Relaxed structures: amorphous W50B38Nb12

A learned potential made each cell by melting and quenching, and DFT then relaxed it at 0 K.

A cell of the glass, with its volume free (38 B, 12 Nb and 50 W atoms), relaxed in r2SCAN:
100
Lattice="10.8009 0 0 0 10.8009 0 0 0 10.8009" pbc="T T T"
B 4.109 1.967 0.126
W 5.814 3.569 0.062
B 5.199 8.629 0.252
B 7.605 10.664 0.275
B 4.341 4.96 0.728
W 0.508 3.629 0.909
W 9.326 5.719 0.951
W 0.614 10.307 1.025
W 8.525 2.953 1.151
W 2.451 5.761 1.205
B 7.192 4.838 1.299
B 10.605 1.599 1.375
W 0.712 7.715 1.432
W 4.906 6.894 1.741
Nb 3.142 3.189 1.837
W 7.02 9.038 1.758
B 8.851 7.65 1.901
W 3.254 0.601 2.004
W 9 0.227 2.078
Nb 6.057 1.587 2.128
B 1.321 1.722 2.125
B 0.284 5.504 2.071
B 9.856 9.004 2.339
B 2.15 9.379 2.414
W 4.509 9.3 2.51
B 7.101 3.841 2.825
W 7.526 6.215 2.937
W 4.976 4.58 3.12
B 8.069 2.33 3.172
W 2.745 7.4 3.394
W 10.4 1.953 3.607
W 9.357 4.335 3.592
W 1.609 4.798 3.615
W 10.373 6.937 3.649
B 4.301 2.257 3.652
B 6.248 9.524 3.884
B 2.776 10.053 4.015
W 0.454 9.754 4.093
W 5.671 7.353 4.195
W 8.328 8.593 4.211
W 7.714 0.434 4.257
W 2.175 1.638 4.34
B 3.306 3.582 4.33
W 4.868 0.358 4.632
B 8.374 2.514 4.825
Nb 6.785 4.738 5.222
B 10.788 5.075 5.205
Nb 3.848 5.526 5.639
B 10.205 8.326 5.582
W 3.941 8.536 5.607
Nb 1.305 6.943 5.785
B 7.194 7.245 5.781
W 4.645 2.721 5.98
W 9.102 6.315 6.03
W 1.593 3.762 6.116
W 0.091 1.125 6.224
W 6.346 9.452 6.195
W 2.472 10.51 6.323
W 7.219 1.481 6.523
Nb 9.459 3.567 6.453
B 5.622 6.956 6.479
B 0.525 9.404 6.476
W 9.067 10.051 6.494
B 5.008 0.521 6.923
B 6.508 3.429 7.155
B 7.614 4.808 7.317
B 0.117 5.303 7.377
B 3.502 3.903 7.522
B 4.199 7.152 7.524
W 2.537 1.865 7.725
B 9.305 1.443 7.838
W 10.426 7.745 7.932
W 5.375 5.076 7.989
W 2.299 5.697 8.055
Nb 7.344 7.778 8.124
Nb 2.339 8.486 8.124
B 9.071 9.322 8.467
W 4.905 9.582 8.487
W 5.248 1.961 8.745
W 0.255 3.113 8.692
Nb 0.377 10.56 8.698
W 7.487 0.001 8.797
W 8.939 5.583 8.81
W 7.867 3.002 8.89
B 2.795 10.723 8.893
W 3.119 3.831 9.851
W 0.475 5.753 9.928
Nb 4.278 6.723 9.874
B 0.763 8.468 10.036
B 9.618 3.942 10.219
B 6.739 9.085 10.188
W 9.559 1.252 10.272
B 2.082 7.305 10.301
W 1.832 1.48 10.518
B 7.83 4.563 10.497
B 7.085 1.558 10.552
Nb 9.214 8.759 10.613
Nb 6.928 6.716 10.708
W 2.871 9.364 10.69
W 5.323 0.087 10.798

A cell of the glass, with its volume free (38 B, 12 Nb and 50 W atoms), relaxed in r2SCAN:
100
Lattice="10.8137 0 0 0 10.8137 0 0 0 10.8137" pbc="T T T"
B 0.533 6.71 0.053
W 7.938 4.7 0.183
W 8.978 7.41 0.204
W 6.808 8.977 0.202
B 6.58 6.6 0.277
W 5.009 0.171 0.512
W 9.043 2.178 0.491
W 2.502 9.331 0.975
B 7.369 0.586 1.075
B 4.561 2.557 1.059
W 1.256 3.021 1.257
W 5.479 4.831 1.307
W 4.722 7.774 1.298
W 10.346 5.113 1.431
Nb 2.291 6.035 1.531
W 0.288 0.488 1.692
Nb 0.108 8.322 1.868
W 8.521 9.581 2.159
W 3.296 0.994 2.427
B 10.119 2.632 2.369
W 6.22 2.269 2.484
Nb 7.745 6.679 2.516
B 4.264 6.133 2.789
B 3.842 9.513 2.791
W 6.027 10.296 2.824
W 3.462 3.654 2.88
B 1.389 4.588 2.963
W 8.413 4.044 3.077
W 8.612 1.174 3.3
B 10.664 3.969 3.46
B 10.174 10.269 3.467
W 2.508 7.859 3.7
B 7.33 8.545 3.772
W 1.578 10.251 3.775
W 5.893 4.959 3.898
W 0.277 6.314 3.872
W 5.209 7.914 4.044
W 0.548 1.888 4.126
B 5.234 1.177 4.308
B 5.125 2.914 4.391
B 8.972 6.061 4.646
W 9.412 8.386 4.587
W 3.502 5.685 4.858
W 4.049 10.149 5.035
W 1.407 4.344 5.281
B 7.689 5.013 5.307
B 9.347 1.999 5.434
Nb 3.175 2.063 5.396
W 7.195 2.863 5.4
W 6.88 9.998 5.382
W 9.673 4.097 5.601
B 8.047 0.929 5.654
W 7.328 7.14 5.693
W 9.991 10.765 5.696
B 1.498 0.421 5.823
B 1.692 6.66 5.798
B 5.215 6.696 5.864
Nb 1.184 8.925 6.154
Nb 5.424 4.634 6.562
B 3.205 4.194 6.691
Nb 10.256 6.589 6.748
W 3.569 7.876 6.657
W 0.481 2.311 6.793
W 5.597 1.201 6.851
B 6.719 8.724 7.068
B 9.919 8.97 7.138
B 5.149 9.593 7.057
B 1.565 7.166 7.632
W 3.058 10.763 7.591
Nb 8.638 1.81 7.825
B 6.509 3.07 7.85
B 9.977 3.956 7.848
W 7.892 4.873 7.752
W 1.542 4.958 7.919
B 8.941 10.219 7.94
W 5.695 7.208 8.225
W 0.349 0.05 8.283
B 1.884 1.692 8.324
Nb 3.935 2.702 8.285
B 3.736 5.046 8.261
B 2.216 8.644 8.269
W 8.363 8.037 8.39
W 6.714 10.262 8.61
B 4.7 0.638 9.136
W 0.187 8.273 9.227
W 0.478 2.973 9.435
B 9.039 3.497 9.408
W 5.654 4.847 9.418
W 9.954 5.606 9.386
W 4.201 9.178 9.409
B 7.527 6.344 9.532
Nb 2.811 6.773 9.577
B 1.986 9.671 9.606
Nb 6.421 2.147 10.007
W 2.418 0.957 10.318
W 9.091 10.383 10.259
B 0.012 1.026 10.379
Nb 3.284 4.002 10.54
B 1.108 5.018 10.473
B 0.602 10.127 10.595

A cell of the glass, with its volume free (38 B, 12 Nb and 50 W atoms), relaxed in r2SCAN:
100
Lattice="10.8265 0 0 0 10.8265 0 0 0 10.8265" pbc="T T T"
W 6.736 4.595 0.042
W 5.459 0.273 0.08
W 9.848 1.11 0.371
B 6.311 8.977 0.49
W 2.7 4.678 0.695
B 4.764 5.595 0.855
B 1.249 0.238 1.041
W 8.966 5.93 0.953
B 2.106 6.782 1.088
W 8.71 8.582 1.127
B 6.043 2.27 1.235
W 3.336 1.744 1.353
W 0.817 2.859 1.478
B 10.29 10.293 1.631
W 6.343 6.923 1.77
Nb 7.447 0.166 1.882
W 8.332 2.925 1.906
B 10.066 4.209 1.95
Nb 0.878 8.521 1.968
B 7.322 4.953 2.141
B 5.22 0.69 2.194
B 2.587 10.224 2.193
W 4.749 9.337 2.263
W 5.157 4.263 2.476
B 9.612 1.027 2.612
W 0.604 5.723 2.568
W 3.53 6.635 2.688
B 9.746 7.28 2.796
B 7.029 8.865 2.8
W 0.897 0.426 3.259
B 2.077 2.317 3.336
B 3.727 2.827 3.348
W 6.065 2.044 3.601
W 9.323 9.649 3.63
W 3.712 0.644 3.831
Nb 8.825 5.057 3.836
W 10.743 3.009 4.018
W 2.404 4.45 4.083
B 1.918 6.69 4.197
W 2.544 8.852 4.224
B 4.612 5.461 4.346
W 5.369 7.605 4.334
W 8.4 1.483 4.438
W 7.977 7.476 4.405
B 0.449 9.633 4.628
B 4.545 9.708 4.691
W 6.714 10.098 4.68
W 10.815 7.449 4.786
B 10.735 4.881 5.123
W 4.608 3.426 5.359
W 2.175 1.868 5.618
B 6.794 2.721 5.669
B 3.14 10.385 5.804
W 10.472 0.797 5.897
Nb 6.516 5.421 5.912
W 3.298 6.287 5.991
W 8.833 3.432 6.282
Nb 5.099 0.756 6.36
B 2.732 4.118 6.449
B 6.616 7.95 6.366
W 8.704 8.886 6.493
W 9.541 6.031 6.635
W 4.463 8.655 6.59
Nb 0.995 9.606 6.863
B 6.557 9.63 6.998
B 0.373 7.473 7.054
B 4.35 4.633 7.186
Nb 7.75 0.825 7.256
Nb 0.588 3.72 7.317
B 1.274 1.368 7.575
B 7.594 7.054 7.589
Nb 6.193 3.268 7.842
W 3.45 2.5 7.909
B 0.696 6.186 8.111
B 9.69 10.001 8.074
W 3.024 10.669 8.127
W 5.205 6.548 8.209
B 8.501 2.886 8.378
W 10.059 1.292 8.523
W 2.265 7.832 8.518
W 8.073 5.089 8.638
W 2.728 5.039 8.727
B 5.303 1.262 8.823
B 10.238 5.333 8.837
W 9.541 7.683 8.874
W 5.196 9.384 8.988
Nb 7.965 10.103 9.666
B 3.712 1.149 9.842
Nb 1.534 1.951 9.871
B 0.998 4.233 9.975
B 4.478 5.371 10.034
W 7.067 7.359 9.955
W 7.391 1.996 10.099
Nb 0.277 9.72 10.118
W 4.638 3.081 10.315
W 9.739 3.668 10.288
W 0.536 6.401 10.487
B 1.992 8.046 10.716
W 4.235 7.545 10.804
W 2.926 10.026 10.768

A cell of the glass, with its volume free (38 B, 12 Nb and 50 W atoms), relaxed in r2SCAN:
100
Lattice="10.7844 0 0 0 10.7844 0 0 0 10.7844" pbc="T T T"
W 5.056 7.121 0.013
B 7.43 0.4 0.17
W 10.274 6.206 0.186
B 0.951 3.906 0.474
B 3.541 1.52 0.701
B 10.58 2.578 0.911
W 8.603 3.923 0.959
B 4.342 5.246 0.995
B 6.516 2.951 1.069
B 4.18 8.795 1.503
B 7.646 10.076 1.549
Nb 5.473 0.345 1.608
W 2 5.424 1.691
B 0.696 7.295 1.698
B 0.8 9.011 1.69
W 2.504 10.473 1.769
W 10.602 0.376 1.931
W 6.538 5.285 1.921
B 8.678 5.991 2.006
W 6.472 8.29 2.02
W 8.146 1.458 2.067
W 9.346 8.196 2.059
W 1.837 2.467 2.154
Nb 4.518 3.338 2.192
B 0.071 4.19 2.159
B 10.155 2.603 2.642
B 6.826 3.147 2.751
B 3.819 1.232 3.081
W 2.316 7.947 3.131
Nb 4.673 6.659 3.176
W 10.677 6.212 3.502
Nb 4.477 9.698 3.761
W 7.852 9.904 3.791
Nb 8.699 4.087 3.853
W 0.236 9.487 3.934
W 7.75 6.715 4.028
W 6.062 1.48 4.198
W 1.895 0.667 4.288
W 0.777 3.526 4.306
W 2.743 5.208 4.255
B 6.191 8.253 4.392
W 5.886 4.35 4.534
B 9.465 8.049 4.534
Nb 9.63 1.373 4.628
B 2.368 9.306 4.963
W 3.518 2.508 5.056
B 0.601 5.402 5.522
B 4.487 5.722 5.65
W 0.944 7.565 5.735
B 7.681 0.587 5.811
B 0.821 1.956 5.831
B 7.628 5.072 5.787
B 0.381 0.099 5.875
W 3.581 7.709 5.903
W 6.267 9.65 6.161
W 7.95 2.822 6.306
W 3.836 10.553 6.293
W 9.286 6.535 6.351
W 6.268 6.913 6.386
Nb 9.326 9.543 6.365
B 1.908 0.815 6.577
W 5.678 1.623 6.802
Nb 2.483 4.642 6.843
Nb 10.428 3.737 6.867
B 4.095 3.057 7.077
W 5.751 4.446 7.207
B 0.571 5.973 7.248
Nb 1.623 9.529 7.739
W 0.028 1.189 7.831
B 1.996 7.082 7.763
W 7.682 8.277 8.164
W 4.607 8.495 8.232
W 7.667 0.428 8.304
W 3.106 1.6 8.25
B 8.776 2.501 8.332
B 5.174 10.721 8.319
B 6.968 2.871 8.413
W 8.06 5.098 8.352
B 10.156 5.538 8.438
W 3.991 6.032 8.554
W 10.47 7.729 8.629
B 9.738 10.021 8.605
B 1.442 3.102 8.655
B 4.313 3.558 8.662
B 6.222 6.544 8.76
W 1.423 5.357 9.295
W 10.249 3.589 9.625
B 7.962 3.198 9.769
Nb 5.486 1.704 10.011
W 5.977 4.402 10.126
W 3.55 10.34 10.139
W 6.146 9.536 10.225
W 9.381 1.177 10.266
W 0.558 9.94 10.309
W 1.425 1.572 10.426
W 3.196 3.617 10.477
W 8.722 9.287 10.525
B 3.196 5.88 10.636
W 7.729 6.814 10.614
Nb 2.195 7.887 10.735

A cell of the glass, with its volume free (38 B, 12 Nb and 50 W atoms), relaxed in r2SCAN:
100
Lattice="10.806 0 0 0 10.806 0 0 0 10.806" pbc="T T T"
W 5.336 8.535 0.164
W 2.882 5.13 0.256
B 10.185 10.14 0.363
B 9.523 6.744 0.492
W 9.403 1.474 0.564
W 3.905 2.693 0.638
B 3.508 9.78 0.568
B 4.693 6.418 0.742
W 2.561 7.798 0.667
W 7.325 5.823 0.809
W 6.94 2.942 0.953
Nb 5.309 0.454 1.05
Nb 8.126 9.007 1.105
W 1.622 0.044 1.249
W 1.136 2.903 1.285
W 0.133 8.325 1.327
W 0.627 5.628 1.698
B 10.105 10.392 2.056
W 5.094 4.58 2.161
B 2.725 4.132 2.346
B 6.236 9.553 2.429
B 8.308 1.982 2.454
B 5.133 2.38 2.511
W 9.262 3.93 2.469
W 5.979 7.302 2.478
W 8.994 6.678 2.675
W 3.895 9.399 2.744
B 1.904 8.26 2.785
W 3.264 6.376 2.87
B 7.232 5.19 3.041
B 9.679 8.878 2.991
W 2.761 1.604 3.053
W 10.472 1.625 3.121
W 8.064 0.04 3.339
W 5.414 0.583 3.693
B 10.538 5.156 3.758
W 6.919 2.978 3.878
W 0.784 10.047 3.954
W 0.4 7.22 4.12
B 4.59 7.497 4.262
W 1.973 4.541 4.468
W 4.308 3.021 4.771
B 10.46 3.706 4.752
W 5.727 5.638 4.773
W 6.155 9.056 4.756
B 9.804 0.332 4.88
W 2.756 8.464 4.913
W 8.866 8.72 4.922
W 8.513 5.22 5.034
B 3.497 6.237 5.147
W 3.444 0.234 5.417
Nb 0.965 1.702 5.396
B 0.078 5.502 5.521
B 7.31 7.197 5.742
B 8.348 10.784 5.779
W 9.01 2.257 5.92
B 0.727 8.531 5.982
Nb 6.26 0.874 6.19
W 6.589 3.673 6.476
B 2.775 2.877 6.596
W 4.878 7.532 6.623
W 1.842 6.614 6.682
W 9.737 7.091 6.801
B 5.158 9.707 6.828
W 3.879 4.801 6.937
Nb 10.36 10.216 6.912
W 0.857 3.981 6.978
Nb 7.507 8.994 7.314
B 4.244 0.149 7.539
B 8.27 0.558 7.482
W 6.768 6.009 7.56
W 2.725 9.174 7.622
W 2.032 1.007 7.7
B 0.642 8.277 7.764
W 4.666 2.353 7.89
W 9.081 4.632 7.851
Nb 10.313 1.817 8.408
B 2.27 5.357 8.458
B 9.94 8.526 8.599
Nb 7.583 2.47 8.754
B 6.01 7.949 8.805
W 6.152 0.038 8.893
B 0.121 4.056 9.007
Nb 3.909 6.873 9.065
W 2.286 3.237 9.157
W 8.364 7.162 9.435
B 7.583 4.954 9.47
Nb 0.443 6.569 9.469
W 0.855 9.807 9.53
W 8.814 10.399 9.479
Nb 3.551 0.477 9.729
B 7.097 8.955 9.716
Nb 5.351 4.437 9.776
B 3.212 8.991 9.789
B 5.639 1.98 10.026
B 1.31 1.355 10.206
B 0.202 2.765 10.227
B 0.837 4.469 10.543
B 7.238 1.058 10.578
W 9.427 4.381 10.599

A cell of the glass, with its volume free (38 B, 12 Nb and 50 W atoms), relaxed in r2SCAN:
100
Lattice="10.8073 0 0 0 10.8073 0 0 0 10.8073" pbc="T T T"
B 9.238 4.075 0.225
B 6.605 9.687 0.159
Nb 10.379 8.396 0.294
W 7.12 4.372 0.437
W 0.732 0.49 0.622
Nb 4.206 5.003 0.632
W 3.167 2.205 0.698
W 5.637 0.676 0.86
B 6.226 6.465 0.892
Nb 8.363 10.678 1.086
B 7.423 2.011 1.377
Nb 8.472 6.478 1.837
Nb 3.378 10.013 1.8
W 10.708 5.127 1.855
B 1.082 9.341 1.888
W 9.541 2.518 1.999
B 2.199 5.004 2.139
W 2.042 7.304 2.071
Nb 6.45 8.571 2.077
B 10.219 9.859 2.125
B 2.115 1.048 2.158
W 5.649 3.14 2.213
B 8.853 8.694 2.241
W 1.243 2.921 2.784
B 3.463 5.958 3.053
W 5.782 5.957 3.08
W 4.02 1.292 3.271
W 8.087 4.247 3.45
W 10.686 7.99 3.419
B 1.981 9.095 3.519
W 0.689 0.163 3.556
W 7.241 1.399 3.575
W 3.585 3.832 3.705
B 10.404 4.014 3.888
B 9.866 5.811 3.897
W 3.993 8.013 3.883
W 8.801 10.122 3.964
W 5.596 10.229 4.103
W 1.336 5.62 4.242
B 6.187 8.063 4.179
B 5.777 4.145 4.399
W 8.096 7.126 4.475
B 5.472 2.452 4.644
B 2.402 2.034 4.708
W 9.787 1.993 4.764
B 6.924 5.293 5.131
W 2.84 10.69 5.227
B 5.963 6.857 5.395
W 3.895 5.694 5.462
B 1.045 1.351 5.602
Nb 2.168 8.13 5.749
B 9.003 8.814 5.759
W 1.525 3.656 5.909
W 9.506 4.595 5.943
W 10.45 7.024 5.987
B 4.447 9.364 6.111
W 6.952 3.282 6.15
W 6.791 8.901 6.235
W 0.038 10.043 6.176
W 8.261 0.465 6.438
W 5.502 0.649 6.445
W 4.122 3.083 6.414
B 1.856 5.955 6.56
B 8.853 2.605 6.736
B 1.669 0.594 7.123
B 3.424 1.133 7.19
B 5.305 5.025 7.211
Nb 7.455 6.191 7.321
W 4.627 7.429 7.273
W 10.661 1.952 7.554
B 9.76 6.082 7.838
B 5.294 9.601 7.826
B 6.928 1.851 7.998
W 3.068 9.817 7.963
Nb 9.183 8.556 8.082
W 0.685 4.644 8.235
B 9.436 0.128 8.284
W 3.287 5.087 8.276
W 1.079 7.537 8.268
B 6.541 8.24 8.367
W 8.797 3.924 8.575
W 2.241 1.925 8.847
W 6.028 3.751 8.831
Nb 7.142 10.482 8.891
W 0.639 10.359 8.98
W 4.819 1.187 9.107
B 3.369 7.185 9.317
W 5.643 6.363 9.457
B 3.978 3.291 9.626
W 4.809 9.03 9.944
B 9.33 10.139 9.855
Nb 8.686 1.77 10.037
B 2.391 3.908 9.994
W 9.64 6.049 10.004
B 2.947 0.086 10.216
W 7.622 7.887 10.347
W 0.303 3.167 10.45
Nb 1.594 5.94 10.603
W 2.197 8.72 10.595
B 5.28 2.825 10.767
